Relaxed structures from a DFT study of a Si dangling bond (backed by two Si and one Ge) near the interface of SiO2 on Si0.5Ge0.5(001) strained to Si

They can include metastable forms and reference structures, such as a clean host or a free molecule. Learned potentials proposed many of the starting structures, and made any amorphous part.

A periodic cell (Ge44H5O69Si89, charge -1), relaxed in r2SCAN:
207
Lattice="10.8886 0 0 0 10.8886 0 0.5626 0.159 30.5215" pbc="T T T"
O 2.868 8.15 0.148
O 8.377 2.666 0.275
Si 7.447 7.254 0.464
Si 1.692 7.083 0.609
Si 1.327 1.243 0.733
Si 4.394 4.123 0.653
Si 9.06 9.015 0.727
Si 3.965 9.291 0.651
Si 7.29 1.534 0.788
Si 9.418 3.808 0.875
Si 2.8 5.384 1.885
Ge 5.701 8.163 1.879
Si 8.263 5.562 1.958
Ge 0.115 8.232 1.952
Si 2.822 10.862 2.015
Ge 5.731 2.795 2.074
Si 8.286 10.785 2.103
Ge 0.091 2.632 2.188
Ge 4.232 6.773 3.286
Ge 4.226 1.376 3.373
Si 1.535 4.068 3.409
Ge 9.709 6.766 3.408
Si 1.487 9.533 3.426
Si 7.048 4.178 3.466
Si 6.871 9.521 3.455
Ge 9.608 1.246 3.555
Si 2.889 8.167 4.734
Si 2.896 2.755 4.798
Ge 5.56 5.428 4.824
Si 8.313 8.179 4.771
Si 8.327 2.761 4.853
Ge 0.179 5.396 4.852
Ge 0.146 10.798 4.924
Ge 5.553 10.88 4.863
Ge 1.551 1.37 6.224
Ge 6.97 1.389 6.247
Si 4.204 4.082 6.238
Ge 1.585 6.809 6.213
Ge 6.984 6.818 6.214
Si 4.164 9.505 6.213
Si 9.676 4.061 6.256
Si 9.61 9.471 6.263
Si 2.881 5.418 7.646
Si 8.307 5.402 7.616
Ge 0.156 8.162 7.634
Ge 5.588 8.208 7.628
Si 2.846 10.843 7.626
Si 8.297 10.857 7.641
Ge 0.167 2.736 7.667
Ge 5.594 2.768 7.657
Ge 4.187 1.352 9.014
Ge 9.657 6.762 9.029
Si 1.516 9.52 9.046
Ge 9.642 1.34 9.065
Si 1.556 4.075 9.055
Si 6.993 4.09 9.06
Ge 4.218 6.804 9.06
Si 6.957 9.541 9.053
Si 2.897 2.74 10.448
Si 8.31 8.165 10.397
Ge 5.559 10.886 10.448
Si 8.314 2.748 10.472
Ge 5.615 5.415 10.475
Ge 11.04 5.377 10.454
Si 2.863 8.203 10.451
Ge 11.033 10.836 10.479
Ge 1.548 6.774 11.846
Si 9.605 9.476 11.822
Ge 1.57 1.352 11.857
Ge 6.922 1.397 11.876
Si 4.231 4.067 11.87
Si 9.671 4.061 11.886
Ge 7.018 6.811 11.874
Si 4.177 9.567 11.858
Ge 10.968 8.111 13.214
Ge 5.595 8.242 13.203
Si 8.228 10.8 13.179
Ge 11.078 2.723 13.268
Si 2.918 5.407 13.258
Si 8.351 5.41 13.291
Si 2.873 10.883 13.327
Ge 5.57 2.789 13.377
Ge 9.614 1.242 14.508
Ge 4.277 6.846 14.628
Si 1.467 9.438 14.561
Si 1.601 4.07 14.658
Si 7.029 4.142 14.748
Si 6.922 9.534 14.678
Ge 4.181 1.389 14.829
Ge 9.652 6.773 14.766
Si 10.942 10.713 15.867
Si 8.383 2.652 15.973
Si 2.812 8.161 15.974
Ge 11.138 5.379 16.099
Ge 5.825 5.704 16.127
Si 8.273 8.228 16.088
Si 3.032 2.989 16.224
Ge 5.626 10.881 16.188
O 1.089 0.873 16.588
Si 10.089 3.6 17.253
Si 7.327 1.158 17.43
Si 4.244 4.593 17.364
Si 1.842 6.571 17.4
Si 3.988 9.592 17.37
Si 9.447 9.743 17.375
Si 0.814 1.994 17.725
O 2.308 2.646 17.717
Ge 6.954 7.175 17.785
O 3.081 5.626 17.92
O 8.424 10.921 17.926
H 3.073 10.542 18.064
O 5.028 3.962 18.647
H 9.665 3.989 18.61
O 6.826 1.999 18.739
O 1.127 7.198 18.725
O 10.011 8.952 18.704
Si 5.35 8.545 18.901
O 11.236 1.2 19.058
Si 6.339 3.397 19.396
O 7.563 4.471 19.433
O 9.613 6.405 19.48
Si 10.654 7.66 19.454
Si 8.028 6.024 19.666
O 5.952 9.84 19.742
O 4.772 7.52 20.057
Si 10.949 1.23 20.644
O 5.874 3.103 20.9
O 11.065 8.128 20.947
O 9.359 1.174 21.008
O 0.7 2.597 21.188
Si 5.662 10.402 21.24
O 4.671 0.785 21.302
O 7.765 6.322 21.256
O 0.726 10.768 21.262
O 3.285 2.969 21.528
Si 4.585 7.662 21.665
Si 4.742 2.34 21.758
O 1.614 4.964 21.918
Si 10.956 9.428 21.903
O 7.064 10.89 21.851
O 3.06 7.266 22.023
Si 8.619 0.25 22.13
Si 1.81 3.346 22.085
O 4.958 9.193 22.07
O 9.375 9.707 22.149
O 5.543 6.664 22.488
Si 7.042 6.105 22.699
Si 2.351 6.067 22.848
O 7.015 4.544 23.153
O 5.239 2.52 23.289
O 0.807 9.151 23.301
O 8.761 0.962 23.563
O 1.551 2.821 23.587
O 3.492 5.236 23.638
O 7.733 6.961 23.885
O 1.353 6.681 23.951
Si 6.233 3.496 24.125
H 1.986 3.238 24.339
Si 0.684 8.053 24.481
O 10.037 7.741 24.776
Si 8.121 1.201 25.024
O 7.238 2.559 24.968
O 5.364 4.362 25.18
Si 3.941 5.115 25.18
Si 8.601 7.211 25.233
O 7.215 10.797 25.434
O 2.769 4.203 25.839
O 4.062 6.578 25.836
O 1.389 8.605 25.802
O 9.358 1.429 26.034
O 8.738 5.805 26.035
O 7.973 8.364 26.187
O 5.456 8.831 26.219
Si 6.901 9.554 26.444
H 2.839 10.594 26.373
O 0.795 2.672 26.674
Si 4.568 7.664 26.935
Si 2.162 9.433 26.961
Si 2.066 3.552 27.147
Si 10.19 2.226 27.166
O 9.391 3.603 27.492
Si 8.999 5.183 27.515
O 3.274 8.401 27.573
O 3.162 2.606 27.855
O 5.311 4.166 27.935
O 6.938 10.178 27.939
O 5.441 6.838 28.024
O 1.654 4.754 28.128
O 1.102 9.948 28.065
O 5.424 1.454 28.248
O 10.232 6.024 28.175
O 7.629 5.333 28.346
O 10.377 1.182 28.391
Si 4.614 2.822 28.537
Si 6.051 5.458 28.626
Si 6.18 0.232 29.02
Si 0.602 5.53 29.083
Si 11.039 10.757 29.104
O 9.928 9.751 29.703
O 1.431 6.722 29.79
O 5.104 10.22 29.83
O 7.26 0.926 29.991
O 4.469 3.102 30.125
O 10.902 4.479 30.144
O 5.738 5.375 30.215
H 2.462 2.324 30.275
O 1.006 0.335 30.382

A periodic cell (Ge44H5O69Si89, charge +1), relaxed in r2SCAN:
207
Lattice="10.8886 0 0 0 10.8886 0 0.5626 0.159 30.5215" pbc="T T T"
O 2.91 8.128 0.134
O 8.41 2.619 0.244
Si 4.426 4.138 0.612
Si 1.733 7.058 0.578
Si 3.968 9.296 0.615
Si 1.349 1.184 0.673
Si 9.191 9.082 0.732
Si 7.31 1.501 0.753
Si 9.488 3.725 0.819
Si 7.602 7.3 0.979
Si 2.824 5.369 1.863
Ge 0.188 8.226 1.941
Ge 5.734 2.767 2.034
Si 8.326 5.365 2.031
Ge 5.646 8.188 1.966
Si 2.832 10.845 2
Ge 0.152 2.59 2.148
Si 8.292 10.778 2.12
Ge 4.201 1.396 3.346
Ge 4.197 6.743 3.312
Si 1.525 4.081 3.373
Ge 9.666 6.835 3.373
Si 1.499 9.55 3.435
Ge 9.63 1.253 3.533
Si 6.997 4.11 3.505
Si 6.873 9.568 3.505
Si 2.877 8.168 4.747
Si 2.87 2.772 4.792
Ge 0.148 5.388 4.827
Ge 5.551 5.425 4.845
Si 8.285 8.197 4.812
Si 8.325 2.728 4.866
Ge 0.142 10.804 4.928
Ge 5.515 10.913 4.874
Ge 1.545 1.375 6.222
Si 4.185 4.077 6.241
Si 9.654 4.061 6.247
Ge 1.545 6.81 6.197
Ge 6.969 6.812 6.232
Si 4.154 9.507 6.219
Ge 6.959 1.384 6.264
Si 9.612 9.482 6.275
Si 2.852 5.41 7.644
Si 8.299 5.4 7.629
Ge 5.572 8.211 7.64
Si 2.839 10.847 7.632
Ge 0.162 2.74 7.667
Ge 5.586 2.772 7.667
Ge 0.15 8.165 7.65
Si 8.284 10.851 7.657
Ge 4.175 1.357 9.017
Ge 9.644 6.765 9.034
Ge 9.621 1.355 9.062
Si 1.536 4.08 9.061
Si 6.976 4.1 9.069
Ge 4.185 6.811 9.053
Si 1.504 9.533 9.052
Si 6.94 9.542 9.063
Si 8.293 8.167 10.405
Si 2.883 2.742 10.455
Si 8.296 2.756 10.482
Ge 5.591 5.424 10.477
Ge 11.027 5.385 10.466
Si 2.846 8.212 10.461
Ge 11.017 10.849 10.481
Ge 5.545 10.893 10.458
Si 9.588 9.485 11.821
Ge 1.552 1.361 11.861
Ge 6.905 1.407 11.883
Si 4.214 4.075 11.872
Si 9.655 4.069 11.891
Ge 1.534 6.783 11.853
Ge 6.996 6.819 11.877
Si 4.162 9.574 11.864
Ge 10.952 8.121 13.218
Ge 5.58 8.251 13.213
Si 8.212 10.808 13.182
Ge 11.062 2.731 13.277
Si 2.904 5.417 13.265
Si 8.332 5.417 13.296
Si 2.858 10.891 13.332
Ge 5.555 2.799 13.384
Ge 9.594 1.252 14.511
Ge 4.263 6.854 14.634
Si 1.452 9.446 14.563
Si 1.585 4.082 14.663
Si 6.909 9.546 14.683
Ge 4.164 1.4 14.831
Si 7.013 4.153 14.755
Ge 9.634 6.783 14.767
Si 10.929 10.726 15.869
Si 8.369 2.663 15.978
Si 2.799 8.173 15.977
Ge 11.121 5.39 16.103
Ge 5.812 5.718 16.132
Si 8.264 8.242 16.089
Si 3.017 3 16.228
Ge 5.61 10.892 16.188
O 1.079 0.901 16.56
Si 10.077 3.61 17.257
Si 7.31 1.17 17.434
Si 4.229 4.605 17.369
Si 1.826 6.586 17.404
Si 3.973 9.605 17.371
Si 9.438 9.758 17.383
Si 0.803 2 17.723
O 2.296 2.654 17.716
Ge 6.948 7.187 17.782
O 3.063 5.638 17.914
O 8.406 10.931 17.919
H 3.054 10.56 18.052
O 5.015 3.973 18.645
H 9.651 4.001 18.612
O 6.806 2.01 18.737
O 1.113 7.217 18.722
O 9.996 8.964 18.705
Si 5.347 8.562 18.899
O 11.216 1.184 19.036
Si 6.326 3.41 19.397
O 7.552 4.481 19.413
O 9.602 6.415 19.47
Si 10.641 7.672 19.459
Si 8.021 6.029 19.661
O 5.95 9.858 19.729
O 4.777 7.53 20.047
Si 10.937 1.235 20.627
O 5.864 3.126 20.901
O 9.348 1.185 20.994
O 11.049 8.139 20.95
O 0.691 2.613 21.141
O 7.751 6.325 21.246
Si 5.654 10.423 21.228
O 4.661 0.803 21.278
O 0.716 10.78 21.257
O 3.272 2.985 21.517
Si 4.727 2.353 21.746
Si 4.578 7.683 21.654
O 7.052 10.91 21.849
O 1.602 4.982 21.884
Si 10.943 9.444 21.902
O 3.05 7.286 21.997
Si 8.608 0.267 22.12
Si 1.789 3.362 22.05
O 4.946 9.214 22.054
O 9.363 9.724 22.152
O 5.535 6.691 22.488
Si 7.027 6.113 22.688
Si 2.342 6.082 22.811
O 6.99 4.556 23.151
O 5.22 2.522 23.282
O 0.792 9.165 23.303
O 8.754 0.986 23.554
O 1.508 2.845 23.553
O 3.491 5.254 23.601
O 1.357 6.687 23.933
O 7.732 6.961 23.875
Si 6.21 3.501 24.114
H 1.955 3.261 24.297
Si 0.683 8.053 24.465
O 10.044 7.724 24.789
Si 8.111 1.224 25.007
O 7.216 2.571 24.97
Si 3.925 5.13 25.14
O 5.336 4.358 25.178
Si 8.599 7.208 25.215
O 7.218 10.81 25.431
O 2.734 4.236 25.799
O 4.056 6.58 25.83
O 1.39 8.599 25.795
O 9.34 1.462 26.034
O 8.717 5.804 26.039
O 7.972 8.359 26.177
O 5.453 8.838 26.201
Si 6.904 9.552 26.41
H 2.829 10.607 26.372
O 0.787 2.692 26.702
Si 4.567 7.67 26.912
Si 2.163 9.431 26.94
Si 2.079 3.569 27.113
Si 10.174 2.247 27.163
O 9.375 3.622 27.532
Si 9.012 5.211 27.514
O 3.281 8.411 27.57
O 3.212 2.639 27.793
O 5.42 4.16 27.932
O 6.945 10.153 27.925
O 5.446 6.851 28.018
O 1.705 4.757 28.135
O 1.103 9.937 28.065
O 10.268 6.045 28.152
O 5.442 1.457 28.255
O 10.362 1.183 28.386
O 7.69 5.456 28.421
Si 4.648 2.842 28.498
Si 6.088 5.485 28.61
Si 6.198 0.222 28.986
Si 0.633 5.537 29.046
Si 11.021 10.75 29.065
O 9.9 9.73 29.678
O 1.442 6.731 29.783
O 5.13 10.214 29.822
O 7.287 0.886 29.973
O 4.456 3.15 30.084
O 10.917 4.496 30.118
H 2.489 2.215 30.173
O 5.782 5.415 30.214
O 0.939 0.294 30.401

A periodic cell (Ge44H5O69Si89, net moment 1 μB), relaxed in r2SCAN:
207
Lattice="10.8886 0 0 0 10.8886 0 0.5626 0.159 30.5215" pbc="T T T"
O 2.869 8.154 0.136
O 8.383 2.66 0.257
Si 4.4 4.15 0.633
Si 1.699 7.082 0.595
Si 3.941 9.314 0.626
Si 1.326 1.224 0.699
Si 9.131 9.077 0.725
Si 7.288 1.534 0.767
Si 9.448 3.777 0.847
Si 7.511 7.309 0.796
Si 2.8 5.387 1.874
Ge 5.62 8.203 1.934
Ge 5.719 2.791 2.047
Si 8.311 5.47 2.024
Ge 0.136 8.224 1.958
Si 2.814 10.866 2.005
Si 8.281 10.8 2.105
Ge 0.117 2.623 2.166
Ge 4.205 6.752 3.311
Ge 4.218 1.38 3.359
Si 1.536 4.071 3.398
Ge 9.716 6.786 3.43
Si 1.488 9.543 3.429
Ge 9.626 1.249 3.545
Si 7.015 4.139 3.488
Si 6.883 9.535 3.474
Si 2.876 8.167 4.743
Si 2.891 2.756 4.792
Ge 5.555 5.425 4.84
Si 8.306 8.181 4.793
Si 8.327 2.744 4.855
Ge 0.178 5.385 4.854
Ge 0.146 10.801 4.929
Ge 5.536 10.886 4.864
Ge 1.55 1.374 6.226
Ge 6.966 1.38 6.249
Si 4.194 4.075 6.243
Ge 1.573 6.808 6.218
Ge 6.976 6.816 6.226
Si 4.158 9.503 6.217
Si 9.666 4.056 6.257
Si 9.611 9.476 6.272
Si 2.871 5.415 7.648
Si 8.303 5.399 7.62
Ge 0.15 8.162 7.643
Ge 5.578 8.207 7.634
Si 2.842 10.846 7.628
Si 8.291 10.855 7.648
Ge 0.162 2.736 7.668
Ge 5.589 2.763 7.658
Ge 4.183 1.35 9.018
Ge 9.651 6.758 9.033
Si 1.512 9.522 9.048
Ge 9.636 1.341 9.068
Si 1.548 4.075 9.059
Si 6.987 4.088 9.062
Ge 4.207 6.803 9.063
Si 6.95 9.541 9.057
Si 2.89 2.739 10.449
Si 8.302 8.163 10.398
Si 8.308 2.749 10.475
Ge 5.607 5.413 10.476
Ge 11.035 5.377 10.459
Si 2.857 8.204 10.454
Ge 11.027 10.837 10.48
Ge 5.554 10.886 10.452
Ge 1.541 6.776 11.849
Si 9.598 9.476 11.821
Ge 1.563 1.354 11.858
Ge 6.915 1.399 11.879
Si 4.223 4.067 11.871
Si 9.664 4.062 11.888
Ge 7.009 6.811 11.874
Si 4.171 9.567 11.861
Ge 10.961 8.114 13.214
Ge 5.588 8.242 13.205
Si 8.221 10.801 13.178
Ge 11.071 2.724 13.27
Si 2.912 5.41 13.258
Si 8.344 5.412 13.292
Si 2.867 10.885 13.327
Ge 5.564 2.792 13.378
Ge 9.605 1.244 14.508
Ge 4.27 6.848 14.629
Si 1.46 9.44 14.561
Si 1.594 4.074 14.658
Si 7.021 4.146 14.749
Si 6.916 9.537 14.678
Ge 4.174 1.393 14.829
Ge 9.645 6.776 14.765
Si 10.937 10.718 15.866
Si 8.376 2.656 15.971
Si 2.805 8.165 15.973
Ge 11.131 5.383 16.099
Ge 5.819 5.709 16.127
Si 8.269 8.234 16.086
Si 3.025 2.993 16.223
Ge 5.62 10.885 16.185
O 1.084 0.885 16.574
Si 10.082 3.604 17.251
Si 7.319 1.163 17.429
Si 4.237 4.598 17.364
Si 1.834 6.578 17.401
Si 3.981 9.599 17.366
Si 9.443 9.75 17.376
Si 0.808 1.997 17.721
O 2.302 2.65 17.715
Ge 6.95 7.181 17.781
O 3.072 5.631 17.916
O 8.416 10.926 17.921
H 3.064 10.551 18.055
O 5.021 3.967 18.644
H 9.656 3.995 18.607
O 6.818 2.005 18.737
O 1.12 7.205 18.724
O 10.004 8.958 18.702
Si 5.348 8.556 18.896
O 11.226 1.194 19.047
Si 6.333 3.404 19.394
O 7.557 4.477 19.425
O 9.607 6.411 19.478
Si 10.647 7.667 19.455
Si 8.023 6.028 19.662
O 5.952 9.851 19.735
O 4.771 7.529 20.049
Si 10.94 1.236 20.634
O 5.868 3.116 20.899
O 11.055 8.137 20.948
O 9.35 1.183 20.998
O 0.689 2.609 21.164
Si 5.655 10.416 21.23
O 4.662 0.798 21.285
O 7.755 6.327 21.251
O 0.717 10.778 21.261
O 3.275 2.981 21.519
Si 4.73 2.35 21.747
Si 4.577 7.679 21.656
O 1.605 4.979 21.898
Si 10.945 9.44 21.9
O 7.053 10.906 21.851
O 3.05 7.284 22.007
Si 8.61 0.263 22.123
Si 1.795 3.359 22.064
O 4.948 9.209 22.06
O 9.364 9.719 22.15
O 5.533 6.684 22.487
Si 7.028 6.114 22.691
Si 2.342 6.081 22.825
O 6.994 4.556 23.153
O 5.222 2.524 23.283
O 0.792 9.162 23.303
O 8.756 0.98 23.557
O 1.526 2.841 23.568
O 3.489 5.253 23.615
O 1.352 6.689 23.941
O 7.723 6.966 23.882
Si 6.213 3.503 24.116
H 1.967 3.261 24.314
Si 0.677 8.055 24.471
O 10.035 7.73 24.783
Si 8.113 1.222 25.012
O 7.22 2.571 24.966
O 5.339 4.359 25.179
Si 3.927 5.131 25.155
Si 8.592 7.214 25.223
O 7.216 10.811 25.432
O 2.739 4.237 25.814
O 4.061 6.585 25.832
O 1.379 8.605 25.8
O 9.344 1.46 26.033
O 8.713 5.81 26.041
O 7.97 8.368 26.184
O 5.452 8.843 26.205
Si 6.899 9.561 26.424
H 2.833 10.603 26.355
O 0.781 2.699 26.696
Si 4.566 7.676 26.92
Si 2.16 9.44 26.942
Si 2.068 3.575 27.128
Si 10.172 2.249 27.168
O 9.368 3.623 27.52
Si 9 5.21 27.52
O 3.275 8.415 27.566
O 3.191 2.64 27.813
O 5.38 4.173 27.933
O 6.934 10.172 27.931
O 5.442 6.858 28.022
O 1.681 4.769 28.134
O 1.109 9.963 28.06
O 10.249 6.046 28.161
O 5.429 1.469 28.255
O 10.361 1.19 28.388
O 7.666 5.434 28.407
Si 4.63 2.848 28.515
Si 6.068 5.486 28.62
Si 6.183 0.236 29.002
Si 0.615 5.543 29.063
Si 11.027 10.762 29.079
O 9.916 9.734 29.675
O 1.426 6.739 29.787
O 5.109 10.226 29.821
O 7.272 0.91 29.98
O 4.449 3.152 30.098
O 10.902 4.496 30.126
H 2.466 2.262 30.205
O 5.763 5.415 30.219
O 0.951 0.318 30.4

A periodic cell (Ge44H5O69Si89, net moment 1 μB), relaxed in HSE06:
207
Lattice="10.8886 0 0 0 10.8886 0 0.5626 0.159 30.5215" pbc="T T T"
O 2.875 8.147 0.15
O 8.38 2.659 0.273
Si 4.407 4.16 0.634
Si 1.707 7.074 0.604
Si 3.944 9.306 0.638
Si 1.333 1.207 0.704
Si 9.143 9.081 0.734
Si 7.287 1.532 0.773
Si 7.525 7.31 0.815
Si 9.448 3.771 0.858
Si 2.811 5.39 1.884
Ge 5.626 8.198 1.943
Ge 5.716 2.788 2.05
Si 8.313 5.464 2.036
Ge 0.141 8.218 1.964
Si 2.808 10.848 2.017
Si 8.282 10.799 2.109
Ge 0.125 2.614 2.167
Ge 4.21 6.752 3.321
Ge 4.215 1.374 3.36
Si 1.544 4.067 3.397
Ge 9.718 6.784 3.435
Si 1.489 9.532 3.442
Ge 9.628 1.247 3.548
Si 7.014 4.135 3.493
Si 6.888 9.532 3.477
Si 2.892 2.753 4.793
Ge 5.556 5.421 4.844
Si 2.878 8.163 4.751
Si 8.308 8.179 4.793
Si 8.328 2.742 4.855
Ge 0.182 5.379 4.853
Ge 0.145 10.795 4.932
Ge 5.536 10.883 4.863
Ge 1.551 1.37 6.226
Ge 6.967 1.375 6.248
Si 4.192 4.071 6.244
Ge 1.575 6.8 6.221
Ge 6.979 6.813 6.226
Si 4.158 9.501 6.217
Si 9.666 4.053 6.253
Si 9.608 9.472 6.273
Si 2.872 5.408 7.649
Si 8.305 5.393 7.616
Ge 0.15 8.157 7.638
Ge 5.578 8.204 7.632
Si 2.843 10.841 7.625
Si 8.291 10.85 7.646
Ge 0.161 2.732 7.665
Ge 5.59 2.76 7.655
Ge 4.183 1.348 9.013
Ge 9.65 6.755 9.029
Si 1.512 9.518 9.042
Ge 9.634 1.339 9.064
Si 1.548 4.071 9.056
Si 6.989 4.085 9.056
Ge 4.206 6.801 9.061
Si 6.95 9.538 9.054
Si 2.889 2.736 10.442
Si 2.853 8.202 10.448
Si 8.301 8.16 10.39
Ge 5.554 10.884 10.447
Si 8.305 2.747 10.469
Ge 5.608 5.409 10.467
Ge 11.035 5.375 10.453
Ge 11.027 10.833 10.471
Ge 1.563 1.348 11.848
Ge 1.54 6.775 11.845
Si 9.596 9.473 11.81
Ge 6.914 1.397 11.875
Si 4.222 4.064 11.859
Si 9.66 4.06 11.878
Ge 7.008 6.808 11.865
Si 4.165 9.566 11.851
Si 2.914 5.406 13.246
Ge 10.957 8.114 13.208
Ge 5.582 8.24 13.191
Si 8.221 10.793 13.166
Ge 11.069 2.721 13.253
Si 8.341 5.408 13.279
Si 2.865 10.881 13.318
Ge 5.557 2.79 13.37
Ge 9.607 1.241 14.492
Si 1.592 4.07 14.638
Ge 4.267 6.845 14.619
Si 1.46 9.441 14.555
Si 7.017 4.145 14.733
Si 6.91 9.533 14.662
Ge 4.168 1.388 14.82
Ge 9.636 6.775 14.753
Si 8.372 2.652 15.945
Si 10.932 10.715 15.856
Si 2.804 8.162 15.964
Ge 11.131 5.38 16.07
Ge 5.818 5.709 16.114
Si 8.251 8.226 16.071
Si 3.012 2.99 16.208
Ge 5.617 10.879 16.17
O 1.069 0.867 16.592
Si 10.075 3.605 17.218
Si 4.229 4.593 17.344
Si 9.428 9.742 17.347
Si 7.318 1.163 17.406
Si 1.829 6.57 17.383
Si 3.981 9.593 17.357
Si 0.795 2.002 17.712
O 2.286 2.652 17.693
Ge 6.942 7.176 17.778
O 3.067 5.627 17.894
O 8.413 10.925 17.891
H 3.065 10.548 18.039
O 5.022 3.964 18.617
H 9.636 4.012 18.564
O 6.818 2.013 18.705
O 1.104 7.194 18.698
O 9.993 8.942 18.663
Si 5.341 8.556 18.896
O 11.211 1.237 19.054
Si 6.327 3.401 19.373
O 7.548 4.474 19.418
Si 10.639 7.665 19.43
O 9.599 6.412 19.474
Si 8.02 6.021 19.659
O 5.938 9.851 19.732
O 4.769 7.534 20.052
Si 10.931 1.256 20.639
O 5.851 3.105 20.872
O 11.054 8.156 20.911
O 9.345 1.2 21.011
O 0.681 2.619 21.185
O 7.756 6.314 21.246
Si 5.649 10.416 21.226
O 0.708 10.791 21.245
O 4.655 0.793 21.283
O 3.267 2.976 21.52
Si 4.723 2.346 21.734
Si 4.583 7.682 21.657
O 7.05 10.906 21.837
O 1.609 4.978 21.916
Si 10.938 9.449 21.872
O 3.061 7.278 22.009
Si 8.603 0.262 22.116
Si 1.795 3.36 22.077
O 4.946 9.213 22.059
O 9.358 9.721 22.118
O 5.551 6.702 22.488
Si 7.038 6.116 22.689
Si 2.346 6.087 22.832
O 6.983 4.562 23.153
O 5.224 2.525 23.262
O 0.778 9.166 23.273
O 8.747 0.95 23.561
O 1.536 2.838 23.578
O 3.488 5.265 23.628
O 1.352 6.708 23.934
O 7.752 6.956 23.875
Si 6.206 3.498 24.105
H 1.965 3.263 24.325
Si 0.679 8.077 24.456
O 10.045 7.752 24.795
O 7.217 2.565 24.944
Si 8.107 1.218 25.009
O 5.328 4.336 25.175
Si 3.927 5.124 25.163
Si 8.604 7.224 25.222
O 7.209 10.819 25.45
O 2.733 4.239 25.822
O 4.078 6.572 25.842
O 1.397 8.648 25.764
O 9.34 1.474 26.022
O 8.736 5.829 26.048
O 7.965 8.377 26.171
O 5.452 8.838 26.218
Si 6.894 9.564 26.432
H 2.851 10.623 26.381
O 0.785 2.691 26.698
Si 4.565 7.67 26.926
Si 2.165 9.45 26.934
Si 2.065 3.573 27.132
Si 10.172 2.249 27.159
O 9.379 3.629 27.512
Si 9.008 5.214 27.52
O 3.266 8.407 27.551
O 3.193 2.649 27.818
O 5.389 4.17 27.94
O 6.92 10.173 27.938
O 5.435 6.854 28.032
O 1.099 9.954 28.046
O 1.666 4.757 28.138
O 10.248 6.044 28.181
O 5.42 1.471 28.28
O 10.355 1.179 28.369
O 7.666 5.435 28.393
Si 4.629 2.855 28.524
Si 6.073 5.484 28.622
Si 6.179 0.237 29.015
Si 0.614 5.536 29.076
Si 11.028 10.759 29.067
O 9.926 9.735 29.685
O 1.438 6.718 29.801
O 5.114 10.227 29.842
O 7.27 0.909 29.988
O 4.437 3.176 30.1
O 10.899 4.498 30.142
H 2.515 2.241 30.235
O 5.78 5.414 30.22
O 0.961 0.327 30.375
